Relaxed crystal structures

RbMnCl3 (Pm-3m), relaxed in r2SCAN:
{"group": "Pm-3m", "cell": {"a": 5.032}, "sites": [["Rb", "1a", 0, 0, 0], ["Mn", "1b", 0.5, 0.5, 0.5], ["Cl", "3c", 0, 0.5, 0.5]]}

RbMnI3 (I4/mcm), relaxed in r2SCAN:
{"group": "I4/mcm", "cell": {"a": 7.97, "c": 11.985}, "sites": [["Rb", "4b", 0, 0.5, 0.25], ["Mn", "4c", 0, 0, 0], ["I", "4a", 0, 0, 0.25], ["I", "8h", 0.1959, 0.6959, 0]]}

RbMnOF (Cc), relaxed in r2SCAN:
{"group": "Cc", "cell": {"a": 7.902, "b": 8.778, "c": 5.619, "beta": 131.33}, "sites": [["Rb", "4a", 0, 0.1213, 0], ["Mn", "4a", 0.0191, 0.3489, 0.5159], ["O", "4a", 0.335, 0.3292, 0.8716], ["F", "4a", 0.4414, 0.0651, 0.5941]]}

RbMnI3 (Imma), relaxed in r2SCAN:
{"group": "Imma", "cell": {"a": 8.146, "b": 11.364, "c": 8.259}, "sites": [["Rb", "4e", 0, 0.25, 0.5062], ["Mn", "4a", 0, 0, 0], ["I", "4e", 0, 0.25, 0.0669], ["I", "8g", 0.25, -0.0354, 0.25]]}

RbMnI3 (Cc), relaxed in r2SCAN:
{"group": "Cc", "cell": {"a": 8.53, "b": 16.107, "c": 6.951, "beta": 92.59}, "sites": [["Rb", "4a", 0.55, 0.162, 0.31], ["Mn", "4a", 0.0079, 0.0771, -0.0546], ["I", "4a", -0.012, 0.0855, 0.3385], ["I", "4a", 0.2843, 0.1383, 0.8532], ["I", "4a", 0.7569, 0.1668, 0.8283]]}

RbMn2I5 (C2), relaxed in r2SCAN:
{"group": "C2", "cell": {"a": 12.77, "b": 7.568, "c": 7.186, "beta": 91.06}, "sites": [["Rb", "2b", 0, 0.73, 0.5], ["Mn", "4c", 0.1671, 0.1746, 0.1297], ["I", "2a", 0, 0.3645, 0], ["I", "4c", 0.3436, 0.3368, 0.006], ["I", "4c", 0.1712, 0.1609, 0.4936]]}

RbMn2I5 (C2), relaxed in r2SCAN:
{"group": "C2", "cell": {"a": 13.524, "b": 5.99, "c": 8.776, "beta": 98.23}, "sites": [["Rb", "2b", 0, 0.73, 0.5], ["Mn", "4c", 0.157, 0.0286, 0.0934], ["I", "2a", 0, 0.7509, 0], ["I", "4c", 0.1801, 0.26, -0.1639], ["I", "4c", 0.1382, 0.2278, 0.3563]]}

RbMn2I3Br2 (C2), relaxed in r2SCAN:
{"group": "C2", "cell": {"a": 13.929, "b": 5.695, "c": 8.294, "beta": 93.53}, "sites": [["Rb", "2b", 0, 0.72, 0.5], ["Mn", "4c", 0.1506, 0.0303, 0.0898], ["I", "2a", 0, 0.7386, 0], ["I", "4c", 0.1953, 0.2536, -0.1838], ["Br", "4c", 0.1087, 0.2223, 0.3385]]}
